Relaxed crystal structures

SrSeO4 (I41/a), relaxed in r2SCAN:
{"group": "I4_1/a", "origin": 2, "cell": {"a": 5.237, "c": 12.179}, "sites": [["Sr", "4b", 0, 0.25, 0.625], ["Se", "4a", 0, 0.25, 0.125], ["O", "16f", 0.1156, 0.0141, 0.1993]]}

SrTeO4 (I41/a), relaxed in r2SCAN:
{"group": "I4_1/a", "origin": 2, "cell": {"a": 5.467, "c": 11.937}, "sites": [["Sr", "4b", 0, 0.25, 0.625], ["Te", "4a", 0, 0.25, 0.125], ["O", "16f", 0.1511, 0.0129, 0.2075]]}
